Relaxed structures from a DFT study of these cases:
- an O vacancy with added 2 H near the interface of amorphous SiO2 on amorphous InGaZnO4 (model 2)
- an O vacancy near the interface of amorphous SiO2 on amorphous InGaZnO4 (model 2)

They can include metastable forms and reference structures, such as a clean host or a free molecule. Learned potentials proposed many of the starting structures, and made any amorphous part.

A periodic cell (Ga20H2In20O149Si35Zn20, charge +1, net moment 1 μB), relaxed in r2SCAN:
246
Lattice="11 0 0 0 11 0 0 0 26.7144" pbc="T T T"
O 3.351 9.033 0.045
O 6.928 1.537 0.143
In 10.911 9.028 0.07
Zn 8.984 1.223 0.301
O 7.362 4.064 0.447
In 8.555 5.933 0.444
O 6.668 6.84 0.693
O 6.73 9.471 0.693
Zn 5.842 0.199 0.902
Zn 10.757 3.476 0.91
O 9.638 10.516 0.924
Ga 2.461 10.527 1.051
Zn 2.558 7.548 1.23
O 9.58 7.75 1.236
O 4.179 0.001 1.712
O 3.884 6.264 1.679
O 1.349 9.184 1.771
O 9.453 2.363 1.879
Zn 2.391 2.5 1.915
O 1.561 0.828 2.136
O 1.053 4.022 2.235
O 9.102 5.312 2.338
In 8.324 9.274 2.26
Zn 10.518 0.706 2.517
In 5.642 6.639 2.623
Zn 10.588 6.691 2.589
In 7.881 3.45 2.718
O 3.67 3.4 2.912
O 1.429 6.871 2.942
In 2.781 5.245 3.216
O 6.579 1.986 3.37
O 7.406 7.635 3.424
Ga 4.542 10.264 3.412
O 8.934 10.808 3.532
Ga 1.621 8.613 3.649
O 6.368 10.19 3.646
O 6.699 5.06 3.689
O 3.513 8.758 3.667
In 0.048 3.619 4.023
Ga 8.401 5.989 4.038
Zn 4.812 2.405 4.065
Zn 1.889 0.807 4.34
O 0.143 1.613 4.285
O 4.39 6.245 4.43
O 3.844 0.622 4.453
Ga 7.335 0.668 4.455
O 9.098 4.075 4.543
O 9.977 6.814 4.554
O 0.894 10.014 4.629
Zn 6.866 8.686 5.103
Zn 10.043 0.058 5.197
O 1.562 4.675 5.152
Ga 5.67 5.139 5.391
Ga 3.697 7.711 5.47
O 4.543 3.618 5.644
O 1.786 7.782 5.553
O 8.617 1.338 5.669
O 5.025 9.007 5.928
O 6.683 6.726 6.093
O 8.301 9.561 6.082
O 6.162 0.944 6.203
Ga 2.753 3.609 6.196
In 0.22 6.351 6.211
O 2.346 1.781 6.288
In 4.279 0.074 6.499
In 9.002 3.23 6.521
O 6.989 4.224 6.463
Ga 1.078 9.464 6.482
O 4.011 6.642 7.03
O 10.976 10.95 6.957
O 9.53 5.3 7.206
Zn 7.833 0.374 7.307
Zn 6.109 2.666 7.292
O 2.693 9.865 7.253
Ga 0.88 1.462 7.444
O 10.9 3.015 7.444
Ga 7.71 5.785 7.363
Zn 5.585 7.758 7.476
O 10.854 8.302 7.458
Ga 9.027 8.822 7.575
O 2.793 4.101 7.952
O 8.009 2.243 8.172
O 1.082 6.092 8.224
Ga 2.99 5.951 8.381
O 8.164 7.408 8.383
O 4.425 0.621 8.571
Zn 0.06 4.473 8.742
O 8.368 10.119 8.776
Zn 3.338 2.482 8.899
O 5.397 3.047 9.04
O 5.423 8.746 9.037
O 1.667 1.404 9.108
O 7.191 5.226 9.108
Ga 0.67 7.806 9.25
In 3.545 9.714 9.167
O 2.592 7.744 9.548
Ga 8.599 2.689 9.842
O 4.179 5.745 9.826
Ga 8.725 6.151 9.829
Ga 5.654 4.628 9.952
O 0.515 9.566 10.032
Zn 9.841 10.554 9.999
O 9.96 1.489 10.175
O 9.494 4.364 10.185
O 10.331 7.057 10.25
In 7.042 8.918 10.29
In 5.264 1.314 10.444
Ga 0.689 1.98 10.533
O 1.044 3.807 10.825
O 3.674 2.611 10.878
O 7.357 2.143 11.124
Ga 3.707 7.085 11.125
O 3.504 10.603 11.05
O 7.893 7.101 11.198
O 6.106 10.597 11.317
O 8.748 9.721 11.51
Ga 2.742 3.913 11.663
In 1.58 10.12 11.735
O 5.891 4.724 11.791
Zn 10.584 4.663 11.929
O 5.314 7.85 11.86
O 0.906 1.095 12.114
O 2.973 5.693 12.228
In 9.667 7.935 12.252
O 2.719 8.275 12.276
In 7.664 0.386 12.411
Zn 6.92 3.371 12.694
In 4.418 9.641 12.733
In 6.697 6.402 12.78
O 10.782 6.288 12.872
Zn 1.463 7.06 13.156
O 0.324 9.055 13.306
O 2.608 3.434 13.447
O 6.212 1.798 13.488
O 10.356 3.423 13.603
O 8.08 4.698 13.582
O 8.175 7.559 13.85
O 2.455 10.51 13.797
O 8.931 0.609 13.918
In 0.994 2.088 13.904
In 3.481 5.119 14.239
O 5.556 10.452 14.217
O 5.299 6.248 14.436
Si 1.159 9.861 14.479
Si 9.201 4.048 14.583
Si 5.623 0.967 14.755
O 0.187 0.071 15
O 2.183 6.528 15.084
Si 9.556 10.894 15.179
O 4.202 1.594 15.252
Si 8.182 8.059 15.383
O 9.107 9.371 15.423
O 8.374 2.96 15.464
O 4.035 8.282 15.608
Si 5.313 7.294 15.709
O 1.666 2.478 15.759
O 9.902 4.968 15.755
O 6.614 8.211 15.803
O 1.448 8.941 15.774
O 6.622 1.082 16.043
Si 2.538 7.793 16.043
Si 3.2 2.473 16.133
O 3.868 4.066 16.163
O 9.209 0.684 16.54
Si 8.016 1.765 16.479
O 8.742 7.102 16.549
O 5.091 6.308 16.987
Si 9.458 5.774 17.082
Si 4.742 4.787 17.383
O 6.083 3.951 17.572
O 2.587 7.541 17.634
O 3.233 2.062 17.691
O 7.977 2.308 18.004
O 8.459 4.938 18.054
O 10.66 6.24 18.082
O 0.796 0.88 18.314
Si 7.441 3.751 18.425
Si 2.056 1.861 18.762
O 3.907 4.758 18.751
O 9.84 9.862 19.115
Si 2.641 7.955 19.187
O 1.413 3.244 19.305
Si 10.884 0.119 19.416
O 3.083 9.482 19.493
Si 10.92 6.616 19.634
O 1.178 7.61 19.777
O 2.885 1.133 19.954
O 7.149 3.71 20.012
O 3.707 7.057 19.99
O 9.966 1.188 20.242
Si 3.893 5.48 20.2
O 9.701 7.487 20.321
Si 9.316 9.049 20.439
O 0.152 5.253 20.488
O 0.955 10.505 20.481
Si 2.557 10.653 20.491
Si 1.273 4.087 20.678
O 2.694 4.795 21.035
O 5.31 5.357 20.957
O 7.719 8.98 20.97
Si 6.461 4.299 21.322
Si 9.412 0.594 21.642
O 7.776 0.563 21.678
O 9.818 9.985 21.705
O 0.891 3.075 21.876
O 3.12 10.608 21.988
O 7.642 5.082 22.145
Si 7.182 10.11 22.086
O 5.784 3.166 22.238
H 8.143 7.838 22.16
O 5.598 9.984 22.162
O 10.022 1.405 22.861
O 8.437 7.462 23.04
Si 4.364 10.652 22.992
Si 0.211 2.451 23.19
O 4.899 1.086 23.514
Si 7.76 5.946 23.476
O 7.772 9.812 23.594
Si 5.269 2.647 23.667
O 10.471 3.619 24.003
O 1.283 1.686 24.125
H 6.464 6.13 24.118
O 3.922 3.382 24.224
O 0.667 5.896 24.348
Si 8.701 8.711 24.315
O 3.903 9.841 24.285
O 8.899 5.555 24.523
O 6.463 2.986 24.736
O 2.953 7.371 24.656
Si 10.413 4.98 24.813
O 10.169 8.986 24.775
Si 3.827 8.595 25.297
Si 1.87 6.375 25.357
O 5.366 8.087 25.43
O 7.906 7.977 25.521
Si 1.178 1.439 25.739
Si 3.454 3.604 25.768
O 2.669 5.017 25.857
O 1.485 10.917 26.177
O 10.765 1.978 26.292
O 2.403 2.449 26.346
Si 6.396 3.032 26.383
O 10.292 4.915 26.42
Si 6.575 8.159 26.471
O 1.173 7.183 26.563
O 4.8 3.359 26.674

A periodic cell (Ga20H2In20O149Si35Zn20, charge +4), relaxed in r2SCAN:
246
Lattice="11 0 0 0 11 0 0 0 26.7144" pbc="T T T"
In 0.059 9.162 0.117
O 3.468 9.168 0.151
Zn 9.053 1.204 0.266
In 8.845 6.286 0.329
O 6.942 1.441 0.385
H 6.508 4.856 0.441
O 6.979 3.998 0.468
O 6.757 6.697 0.675
O 6.883 9.329 0.801
Ga 2.495 10.706 0.976
O 9.721 10.57 1.082
Zn 0.442 2.815 1.166
Zn 2.698 7.668 1.253
O 9.854 7.803 1.326
Zn 6.114 0.051 1.442
O 1.744 1.362 1.613
O 4.035 6.321 1.63
O 4.178 0.251 1.793
O 9.534 2.395 1.786
O 1.411 9.444 1.837
Zn 3.416 2.193 1.859
O 9.066 5.323 2.12
O 0.938 4.408 2.232
In 8.499 9.227 2.31
Zn 10.906 6.324 2.458
Zn 10.365 0.716 2.635
In 8.017 3.467 2.726
In 5.745 6.688 2.655
O 1.629 7.018 2.874
O 3.894 3.51 3.026
In 2.867 5.293 3.131
O 7.504 7.695 3.449
O 6.327 10.391 3.426
O 6.663 2.103 3.459
Ga 4.488 10.369 3.512
O 8.888 10.791 3.627
O 6.826 5.137 3.698
Ga 1.632 8.714 3.655
O 3.53 8.842 3.681
Ga 8.556 6.015 3.919
O 0.277 1.644 4.068
In 0.208 3.664 4.052
Zn 4.945 2.492 4.303
O 9.226 4.1 4.44
O 4.464 6.309 4.404
O 10.178 6.743 4.365
Ga 7.379 0.735 4.513
O 3.872 0.722 4.592
Zn 1.913 0.895 4.659
O 0.91 10.096 4.669
O 1.653 4.77 5.14
Zn 6.978 8.637 5.186
Zn 9.997 10.907 5.305
Ga 5.745 5.222 5.389
Ga 3.73 7.768 5.442
O 1.811 7.855 5.535
O 8.741 1.397 5.686
O 4.598 3.735 5.782
O 5.126 9.062 5.838
O 8.463 9.535 6.027
O 6.666 6.798 6.139
O 6.269 0.995 6.186
In 0.253 6.439 6.208
O 2.28 1.957 6.314
Ga 2.785 3.751 6.273
O 7.072 4.287 6.41
In 9.06 3.338 6.495
Ga 1.149 9.52 6.529
In 4.466 0.025 6.596
O 0.061 0.028 6.97
O 9.54 5.424 7.015
O 3.993 6.727 7.007
O 2.794 9.887 7.245
Zn 6.17 2.799 7.328
Zn 7.958 0.534 7.389
Ga 7.762 5.866 7.352
Ga 0.864 1.571 7.514
O 10.919 3.14 7.473
Zn 5.563 7.786 7.519
O 10.896 8.375 7.456
Ga 9.068 8.879 7.624
O 2.77 4.208 8.031
O 8.043 2.373 8.164
O 1.079 6.168 8.223
Ga 2.996 6.085 8.413
O 8.195 7.461 8.385
O 4.457 0.696 8.592
O 8.406 10.208 8.747
Zn 3.368 2.557 8.926
Zn 0.258 4.487 8.874
O 5.395 3.135 9.038
O 5.446 8.902 8.976
O 1.711 1.465 9.127
O 7.235 5.263 9.069
In 3.53 9.798 9.228
Ga 0.671 7.874 9.278
O 2.592 7.803 9.55
O 4.257 5.89 9.793
Ga 8.638 2.764 9.858
Ga 5.684 4.72 9.941
Ga 8.738 6.202 9.85
O 0.528 9.639 10.034
O 9.998 1.542 10.105
Zn 9.828 10.601 10.059
O 9.529 4.433 10.179
O 10.325 7.136 10.26
In 6.977 8.945 10.36
In 5.318 1.413 10.47
Ga 0.715 1.987 10.564
O 1.052 3.839 10.794
O 3.694 2.652 10.895
O 7.383 2.192 11.111
O 3.467 10.642 11.1
Ga 3.71 7.115 11.167
O 7.866 7.129 11.195
O 6.088 10.668 11.308
O 8.714 9.754 11.512
Ga 2.74 3.93 11.688
O 5.899 4.769 11.766
O 5.321 7.935 11.837
In 1.552 10.126 11.79
Zn 10.578 4.697 11.947
O 0.886 1.111 12.141
O 2.997 5.7 12.231
In 9.633 7.967 12.281
O 2.711 8.279 12.3
In 7.628 0.411 12.46
Zn 6.927 3.421 12.685
In 6.656 6.44 12.796
In 4.382 9.686 12.783
O 10.768 6.327 12.869
Zn 1.445 7.086 13.202
O 0.3 9.063 13.332
O 2.509 3.459 13.45
O 6.193 1.85 13.462
O 8.055 4.783 13.546
O 10.319 3.5 13.605
O 9.015 0.767 13.838
O 8.104 7.632 13.825
O 2.446 10.468 13.844
In 0.895 2.118 13.931
O 5.646 10.485 14.177
In 3.411 5.101 14.288
O 5.202 6.283 14.412
Si 1.131 9.854 14.528
Si 9.156 4.137 14.57
Si 5.621 1.006 14.735
O 0.166 0.082 15.013
Si 9.524 0.006 15.136
O 2.123 6.517 15.127
O 4.148 1.54 15.158
Si 8.087 8.17 15.346
O 8.924 9.534 15.322
O 8.303 3.06 15.434
O 9.835 5.071 15.741
Si 5.238 7.266 15.736
O 3.959 8.258 15.734
O 1.622 2.453 15.768
O 6.529 8.196 15.806
O 1.378 8.924 15.823
O 6.591 1.179 16.035
Si 3.162 2.368 16.109
Si 2.454 7.767 16.123
O 3.855 3.951 16.155
O 9.191 0.801 16.495
Si 7.988 1.868 16.47
O 8.772 7.284 16.496
Si 9.321 5.891 17.029
O 5.058 6.212 16.965
Si 4.634 4.721 17.402
O 3.193 1.787 17.614
O 2.43 7.482 17.717
O 5.909 3.876 17.834
O 8.218 5.098 17.906
O 7.991 2.425 17.987
O 10.451 6.315 18.14
O 0.744 0.567 18.36
Si 7.395 3.828 18.455
O 3.625 4.766 18.645
Si 2.009 1.604 18.683
O 1.352 3.029 19.101
Si 2.508 7.859 19.28
O 9.899 9.498 19.321
Si 10.827 10.895 19.519
O 2.937 9.371 19.61
Si 10.876 6.442 19.66
O 2.833 1.004 19.95
O 1.025 7.516 19.896
O 7.376 3.856 20.073
O 3.527 6.923 20.094
O 9.764 0.948 20.179
Si 3.735 5.335 20.152
O 0.096 4.998 20.314
Si 1.221 3.818 20.493
Si 2.481 10.575 20.599
O 9.627 7.192 20.742
Si 9.242 8.929 20.691
O 0.874 10.479 20.691
O 5.171 5.122 20.811
O 2.578 4.559 20.974
O 7.654 8.841 21.034
Si 6.563 4.518 21.285
O 0.826 2.745 21.629
Si 9.207 0.557 21.651
O 7.598 0.401 21.767
O 7.481 5.769 21.83
O 9.708 9.964 21.876
Si 8.904 6.389 22.142
O 3.07 10.544 22.082
O 5.512 9.806 22.248
Si 7.097 9.905 22.194
O 6.254 3.426 22.428
O 9.729 1.608 22.746
O 9.882 5.247 22.693
Si 0.201 2.234 23.006
Si 4.37 10.677 22.995
O 4.927 1.19 23.188
O 9.018 7.531 23.23
Si 5.431 2.668 23.574
O 7.655 9.626 23.715
O 1.026 1.144 23.856
O 0.163 3.513 24.011
Si 10.71 5.028 24.048
O 4.124 3.504 24.095
O 0.88 6.08 24.26
Si 8.785 8.669 24.365
O 4.002 10.054 24.439
O 3.072 7.503 24.78
O 6.46 2.653 24.851
O 10.096 9.257 25.001
O 9.694 5.035 25.444
Si 2.018 6.428 25.39
Si 3.94 8.748 25.378
Si 1.087 1.274 25.48
Si 3.394 3.524 25.537
O 5.457 8.169 25.491
O 8.031 7.797 25.593
H 9.602 4.1 25.703
O 2.29 2.375 25.765
O 2.751 4.995 25.789
O 1.44 10.809 26.098
O 10.744 1.926 26.157
Si 6.201 2.722 26.437
Si 6.665 8.083 26.506
O 1.258 7.142 26.628
O 4.578 3.026 26.652

A periodic cell (Ga20H2In20O149Si35Zn20, charge +4), relaxed in r2SCAN:
246
Lattice="11 0 0 0 11 0 0 0 26.7144" pbc="T T T"
In 0.041 9.249 0.137
Zn 8.989 1.243 0.246
O 6.921 1.503 0.187
O 3.492 9.08 0.157
In 8.953 6.331 0.335
O 7.106 4.052 0.433
H 6.684 4.939 0.422
Zn 10.639 3.613 0.582
O 6.766 6.704 0.715
O 6.84 9.346 0.765
Zn 5.92 0.048 0.889
H 4.19 5.718 0.859
O 9.686 10.641 1.032
Ga 2.567 10.631 1.148
Zn 2.558 7.644 1.212
O 9.81 7.94 1.372
O 4.056 6.332 1.594
O 4.28 0.102 1.75
O 9.425 2.52 1.727
Zn 2.293 2.689 1.728
O 1.435 9.28 1.836
O 0.927 4.156 1.963
O 1.645 0.964 2.147
O 9.178 5.403 2.167
In 8.439 9.413 2.355
Zn 10.544 0.863 2.493
Zn 10.803 6.698 2.581
O 3.656 3.539 2.693
In 7.917 3.509 2.741
In 5.829 6.807 2.693
O 1.662 6.919 2.888
O 6.583 2.106 3.41
In 2.895 5.294 3.397
O 7.568 7.744 3.444
Ga 4.626 10.375 3.461
O 3.613 8.849 3.633
O 6.452 10.278 3.648
O 8.963 10.988 3.569
O 6.797 5.171 3.651
Ga 1.719 8.696 3.684
In 0.068 3.716 3.819
Zn 4.757 2.521 3.925
Ga 8.539 6.049 3.963
O 0.166 1.739 4.218
Zn 1.924 0.917 4.332
O 4.498 6.426 4.325
O 9.153 4.168 4.443
O 3.904 0.738 4.462
Ga 7.346 0.801 4.518
O 10.142 6.828 4.452
O 0.97 10.108 4.631
O 1.547 4.716 5.062
Zn 10.078 0.158 5.205
Zn 6.952 8.795 5.161
O 4.404 3.859 5.364
Ga 5.7 5.235 5.385
O 1.851 7.834 5.495
Ga 3.765 7.847 5.477
O 8.677 1.476 5.684
O 5.101 9.116 5.911
O 6.709 6.811 6.052
O 8.433 9.638 6.056
O 6.238 1.012 6.223
O 2.36 1.859 6.244
Ga 2.732 3.68 6.185
In 0.249 6.427 6.23
O 6.965 4.275 6.422
In 4.336 0.173 6.521
In 9.095 3.353 6.507
Ga 1.12 9.568 6.487
O 0.021 0.053 6.936
O 4.078 6.679 6.947
O 9.511 5.409 7.019
O 2.771 9.888 7.207
Zn 7.968 0.472 7.346
Ga 7.724 5.861 7.329
Ga 0.907 1.566 7.442
Zn 6.267 2.699 7.37
O 10.996 3.16 7.425
O 10.916 8.37 7.417
Zn 5.634 7.817 7.478
Ga 9.08 8.886 7.59
O 2.873 4.182 7.917
O 8.116 2.349 8.164
O 1.118 6.124 8.18
O 8.2 7.46 8.344
Ga 3.048 6.053 8.352
O 4.459 0.674 8.572
O 8.424 10.181 8.769
Zn 3.403 2.557 8.892
Zn 0.261 4.469 8.883
O 5.439 3.089 9.038
O 5.461 8.813 9.014
O 1.734 1.478 9.07
O 7.24 5.267 9.056
Ga 0.712 7.865 9.245
In 3.574 9.766 9.17
O 2.629 7.775 9.478
O 4.252 5.823 9.774
Ga 8.761 6.19 9.817
Ga 8.659 2.728 9.877
Ga 5.707 4.681 9.933
O 0.567 9.624 10.004
O 10.029 1.522 10.118
Zn 9.861 10.582 10.058
O 9.54 4.412 10.168
O 10.357 7.113 10.204
In 7.037 8.93 10.336
In 5.292 1.355 10.479
Ga 0.756 1.972 10.527
O 1.072 3.83 10.768
O 3.7 2.648 10.862
O 7.395 2.157 11.117
Ga 3.759 7.083 11.133
O 3.521 10.628 11.053
O 7.914 7.11 11.184
O 6.122 10.629 11.308
O 8.755 9.734 11.518
Ga 2.757 3.926 11.671
O 5.928 4.746 11.756
O 5.359 7.886 11.836
In 1.603 10.112 11.754
Zn 10.586 4.668 11.94
O 0.944 1.099 12.105
O 3.031 5.688 12.223
O 2.747 8.264 12.231
In 9.675 7.944 12.27
In 7.651 0.387 12.463
Zn 6.927 3.385 12.691
In 4.431 9.651 12.744
O 10.817 6.307 12.83
In 6.705 6.412 12.79
Zn 1.499 7.062 13.165
O 0.351 9.034 13.303
O 2.541 3.436 13.43
O 6.182 1.815 13.468
O 8.083 4.747 13.53
O 10.347 3.479 13.6
O 9.051 0.744 13.826
O 8.171 7.579 13.837
O 2.489 10.447 13.799
In 0.925 2.093 13.901
O 5.663 10.439 14.176
In 3.455 5.068 14.277
O 5.254 6.236 14.41
Si 1.178 9.832 14.495
Si 9.172 4.097 14.566
Si 5.63 0.957 14.745
O 0.204 0.051 14.986
O 2.176 6.505 15.095
Si 9.562 10.983 15.124
O 4.162 1.475 15.21
O 8.954 9.515 15.311
O 8.299 3.011 15.395
Si 8.168 8.121 15.359
O 1.629 2.409 15.746
Si 5.301 7.202 15.746
O 9.835 5.007 15.766
O 6.614 8.099 15.839
O 4.033 8.21 15.752
O 1.451 8.915 15.791
O 6.621 1.123 16.032
Si 3.159 2.325 16.124
O 3.857 3.907 16.146
Si 2.51 7.746 16.102
O 9.231 0.786 16.48
Si 8.009 1.835 16.455
O 8.922 7.28 16.509
Si 9.305 5.83 17.05
O 5.106 6.135 16.962
Si 4.615 4.67 17.409
O 3.155 1.795 17.649
O 2.438 7.462 17.695
O 8.07 5.095 17.793
O 5.832 3.773 17.911
O 8.004 2.42 17.963
O 10.368 6.099 18.272
O 0.738 0.554 18.437
Si 7.356 3.799 18.438
O 3.559 4.791 18.608
Si 2.004 1.594 18.748
O 1.35 3.008 19.213
Si 2.461 7.849 19.256
O 9.905 9.481 19.424
O 2.921 9.353 19.593
Si 10.845 10.869 19.607
Si 10.866 6.374 19.75
O 0.96 7.527 19.831
O 2.857 0.974 19.989
O 7.42 3.859 20.06
Si 3.75 5.345 20.115
O 3.432 6.912 20.12
O 9.826 0.93 20.317
O 0.202 5.005 20.517
Si 1.31 3.792 20.616
O 5.262 5.256 20.616
Si 2.51 10.537 20.623
Si 9.284 8.883 20.799
O 0.908 10.439 20.759
O 9.651 7.126 20.853
O 2.72 4.484 21.017
O 7.691 8.86 21.112
Si 6.55 4.547 21.222
Si 9.328 0.512 21.802
O 0.951 2.721 21.763
O 7.712 0.42 21.915
O 7.486 5.73 21.867
O 9.775 9.899 21.994
O 3.107 10.479 22.106
O 6.019 3.476 22.303
Si 8.906 6.311 22.267
O 5.564 9.844 22.278
Si 7.15 9.928 22.268
O 9.932 1.492 22.92
O 9.74 5.155 22.99
Si 4.397 10.676 23.021
O 4.916 1.198 23.211
Si 0.357 2.232 23.16
O 9.003 7.536 23.263
Si 5.319 2.72 23.525
O 7.658 9.627 23.805
O 1.284 1.242 24.05
O 3.942 3.423 24.096
O 0.263 3.51 24.142
O 0.878 6.048 24.224
Si 10.671 4.977 24.31
Si 8.816 8.669 24.397
O 4.072 10.059 24.485
O 6.428 2.845 24.729
O 3.049 7.534 24.719
O 10.14 9.256 25.005
Si 1.978 6.477 25.329
Si 3.956 8.718 25.372
O 5.461 8.082 25.483
Si 3.405 3.603 25.608
O 8.066 7.798 25.634
Si 1.159 1.352 25.669
O 9.96 5.001 25.805
O 2.798 5.1 25.831
O 10.745 1.923 26.215
O 2.314 2.49 26.168
Si 6.253 2.876 26.327
O 1.522 10.9 26.296
Si 6.677 8.06 26.5
O 4.692 3.293 26.598
O 1.208 7.181 26.568

A periodic cell (Ga20H2In20O149Si35Zn20, charge +4), relaxed in r2SCAN:
246
Lattice="11 0 0 0 11 0 0 0 26.7144" pbc="T T T"
O 7.037 1.612 0.233
In 0.098 9.12 0.169
O 3.512 9.104 0.152
Zn 9.11 1.223 0.309
O 7.351 4.225 0.31
In 8.623 6.094 0.312
Zn 10.696 3.639 0.584
H 5.571 6.474 0.591
O 6.457 6.943 0.671
O 6.933 9.569 0.769
O 9.805 10.595 1.043
Ga 2.622 10.606 1.143
Zn 2.707 7.595 1.241
O 9.694 7.811 1.267
Zn 6.167 0.42 1.537
O 4.139 6.351 1.652
O 4.309 0.073 1.808
O 9.517 2.522 1.77
Zn 2.328 2.618 1.764
O 1.492 9.239 1.835
O 0.993 4.133 1.975
O 1.667 0.911 2.169
O 9.112 5.385 2.182
In 8.499 9.332 2.304
Zn 10.61 0.796 2.506
Zn 10.724 6.664 2.508
O 3.681 3.442 2.749
In 7.918 3.525 2.664
O 1.57 6.88 2.872
In 5.647 6.914 2.913
O 6.593 1.98 3.203
In 2.888 5.277 3.186
O 7.505 7.735 3.446
Ga 4.562 10.279 3.492
O 8.951 10.915 3.545
O 6.412 10.303 3.554
O 6.752 5.155 3.655
Ga 1.704 8.616 3.67
O 3.628 8.712 3.651
In 0.071 3.675 3.812
Zn 4.776 2.422 3.955
Ga 8.487 6.021 3.973
O 0.163 1.695 4.226
Zn 1.921 0.875 4.352
O 9.14 4.126 4.421
O 10.089 6.812 4.433
O 3.89 0.66 4.495
Ga 7.359 0.75 4.481
O 4.384 6.265 4.484
O 0.976 10.052 4.612
O 1.582 4.672 5.006
Zn 10.075 0.125 5.185
Zn 6.962 8.749 5.174
Ga 5.709 5.127 5.373
O 4.524 3.653 5.492
O 1.817 7.789 5.51
O 8.667 1.445 5.638
Ga 3.722 7.766 5.551
O 5.104 9.063 5.871
O 6.692 6.758 6.04
Ga 2.754 3.647 6.128
O 8.415 9.627 6.054
O 6.235 0.977 6.165
O 2.339 1.83 6.23
In 0.239 6.388 6.194
O 7.011 4.234 6.414
In 4.347 0.113 6.525
In 9.08 3.317 6.478
Ga 1.109 9.528 6.474
O 0.016 0.019 6.915
O 9.52 5.376 7.025
O 4.059 6.715 7.061
O 2.77 9.827 7.192
Zn 7.949 0.449 7.32
Zn 6.216 2.677 7.323
Ga 7.727 5.828 7.313
Ga 0.894 1.542 7.42
O 10.957 3.118 7.422
O 10.896 8.343 7.413
Zn 5.663 7.784 7.49
Ga 9.072 8.867 7.586
O 2.847 4.157 7.87
O 8.081 2.31 8.136
O 1.089 6.106 8.182
O 8.174 7.439 8.317
Ga 3.005 6.003 8.376
O 4.44 0.646 8.556
Zn 0.192 4.461 8.845
O 8.406 10.161 8.758
Zn 3.375 2.545 8.858
O 5.418 3.067 9.011
O 7.196 5.264 9.042
O 5.457 8.822 8.998
O 1.712 1.453 9.055
Ga 0.681 7.841 9.238
In 3.551 9.731 9.164
O 2.596 7.755 9.516
Ga 8.624 2.71 9.844
O 4.188 5.765 9.808
Ga 8.719 6.182 9.806
Ga 5.672 4.655 9.921
O 0.538 9.604 9.996
Zn 9.842 10.574 10.041
O 9.998 1.513 10.108
O 9.5 4.4 10.146
O 10.316 7.103 10.196
In 7.014 8.938 10.333
In 5.261 1.341 10.457
Ga 0.729 1.965 10.5
O 3.674 2.643 10.832
O 1.041 3.821 10.751
O 3.498 10.612 11.039
O 7.366 2.153 11.099
Ga 3.712 7.075 11.134
O 7.878 7.112 11.17
O 6.096 10.627 11.314
O 8.731 9.736 11.51
Ga 2.73 3.92 11.644
O 5.903 4.733 11.746
In 1.578 10.102 11.739
O 5.321 7.875 11.826
Zn 10.56 4.665 11.912
O 0.913 1.089 12.079
O 2.975 5.683 12.22
In 9.644 7.941 12.253
O 2.72 8.263 12.254
In 7.64 0.399 12.441
Zn 6.908 3.379 12.679
In 4.404 9.647 12.739
O 10.776 6.3 12.819
In 6.671 6.405 12.771
Zn 1.457 7.054 13.153
O 0.315 9.034 13.292
O 2.536 3.414 13.405
O 6.166 1.808 13.46
O 8.059 4.745 13.523
O 10.33 3.485 13.588
O 9.03 0.76 13.815
O 8.136 7.574 13.821
O 2.453 10.459 13.79
In 0.903 2.087 13.868
O 5.616 10.437 14.187
In 3.425 5.061 14.251
O 5.228 6.222 14.402
Si 1.147 9.831 14.48
Si 9.157 4.103 14.553
Si 5.603 0.959 14.736
O 0.174 0.046 14.982
O 2.14 6.491 15.073
Si 9.534 10.985 15.109
O 4.14 1.494 15.202
Si 8.134 8.124 15.338
O 8.91 9.522 15.282
O 8.289 3.017 15.391
O 1.592 2.419 15.718
Si 5.272 7.196 15.73
O 4.001 8.2 15.731
O 9.817 5.018 15.757
O 6.584 8.094 15.829
O 1.423 8.908 15.773
O 6.595 1.132 16.024
Si 3.121 2.341 16.098
O 3.811 3.925 16.139
Si 2.477 7.733 16.072
Si 7.989 1.835 16.439
O 9.202 0.778 16.472
O 8.901 7.297 16.492
Si 9.281 5.846 17.034
O 5.077 6.142 16.959
Si 4.59 4.674 17.393
O 3.107 1.823 17.628
O 2.403 7.428 17.663
O 8.04 5.108 17.767
O 7.989 2.424 17.95
O 5.811 3.769 17.872
O 10.321 6.123 18.281
O 0.679 0.607 18.441
Si 7.334 3.806 18.397
O 3.57 4.783 18.627
Si 1.959 1.636 18.728
O 1.324 3.053 19.212
Si 2.444 7.854 19.21
O 2.898 9.371 19.495
O 9.867 9.524 19.457
Si 10.819 10.904 19.624
Si 10.843 6.401 19.748
O 0.951 7.541 19.813
O 2.828 1.002 19.951
O 7.386 3.877 20.023
Si 3.736 5.371 20.119
O 3.432 6.94 20.086
O 9.831 0.964 20.383
O 0.17 5.033 20.524
Si 2.508 10.545 20.544
Si 1.284 3.826 20.62
O 5.23 5.269 20.684
O 0.913 10.438 20.732
Si 9.287 8.921 20.847
O 9.656 7.166 20.888
O 2.691 4.527 21.023
Si 6.562 4.578 21.198
O 7.701 8.914 21.192
O 0.945 2.744 21.765
Si 9.364 0.538 21.874
O 7.522 5.724 21.854
O 7.744 0.465 22.033
O 9.809 9.927 22.038
O 3.165 10.464 21.994
O 6.101 3.478 22.313
Si 8.927 6.326 22.291
O 5.606 9.857 22.413
Si 7.19 9.96 22.379
O 9.965 1.531 22.992
O 9.771 5.184 23.022
Si 4.362 10.687 23.007
O 4.886 1.23 23.16
Si 0.406 2.277 23.195
O 8.941 7.531 23.308
Si 5.27 2.738 23.445
O 7.743 9.68 23.897
O 1.362 1.294 24.058
O 4.033 3.491 24.13
O 0.329 3.567 24.152
O 0.924 6.106 24.24
H 7.403 2.593 24.327
Si 10.725 5.03 24.343
O 3.887 10.157 24.447
Si 8.845 8.644 24.475
O 6.532 2.82 24.693
O 3.136 7.545 24.723
O 10.208 9.172 25.032
Si 2.049 6.504 25.342
O 5.517 8.394 25.376
Si 3.938 8.82 25.352
Si 1.252 1.363 25.688
Si 3.497 3.648 25.669
O 8.023 7.823 25.704
O 9.997 5.032 25.819
O 2.825 5.104 25.813
O 10.834 1.956 26.216
O 2.442 2.486 26.189
O 1.576 10.909 26.299
Si 6.445 3.043 26.46
Si 6.654 8.36 26.475
O 4.856 3.349 26.55
O 1.308 7.203 26.592
